Relaxed point defects in CdRb2O2 (I4/mmm)

Each is one defect in a periodic cell, named by the atoms that it adds and removes. Nearby atoms may have rearranged, and its site needn't be the most stable one. Unless it was free, the lattice is the bulk crystal's, which may come from another functional.

One interstitial O atom (Cd10O21Rb20), relaxed in r2SCAN with the lattice free:
51
Lattice="-8.2253 4.0546 -0.0105 -12.4371 -4.2528 -0.0476 -16.4113 8.1523 14.404" pbc="T T T"
Cd -8.197 -0.061 -0.021
O -12.865 -0.595 1.848
O -20.554 -0.075 1.873
O -16.525 -0.113 1.894
O -8.119 -0.022 1.931
O -11.807 0.458 1.907
O -12.383 4.035 1.917
Rb -14.348 1.911 2.387
Rb -18.54 2.017 2.369
Rb -6.138 2.062 2.438
Rb -14.675 -2.356 2.468
Rb -10.051 2.188 2.466
Rb -20.572 -0.097 4.707
Rb -16.489 -0.106 4.684
Rb -20.573 3.979 4.661
Rb -16.446 4.015 4.703
Rb -12.368 3.985 4.748
O -22.695 1.862 5.186
O -18.527 1.949 5.194
O -14.413 1.944 5.208
O -14.358 6.104 5.229
O -10.238 2.042 5.254
Cd -22.698 1.863 7.138
Cd -18.519 1.941 7.15
Cd -14.427 1.945 7.163
Cd -18.476 6.075 7.197
Cd -14.364 6.101 7.185
O -22.691 1.866 9.092
O -26.752 5.98 9.094
O -22.649 6.009 9.107
O -14.37 6.096 9.142
O -18.501 6.054 9.155
Rb -28.85 3.894 9.584
Rb -24.722 3.921 9.586
Rb -20.595 3.956 9.572
Rb -16.454 4.024 9.624
Rb -20.566 8.076 9.613
Rb -30.965 5.871 11.835
Rb -26.725 5.98 11.875
Rb -22.651 6.021 11.888
Rb -22.603 10.158 11.933
Rb -18.513 6.036 11.979
O -28.824 8 12.335
O -28.846 3.93 12.379
O -24.701 3.913 12.397
O -24.686 8.058 12.426
O -20.584 8.067 12.42
Cd -29.07 7.754 14.243
Cd -28.79 4.003 14.333
Cd -32.919 8.001 14.345
Cd -20.583 8.087 14.378
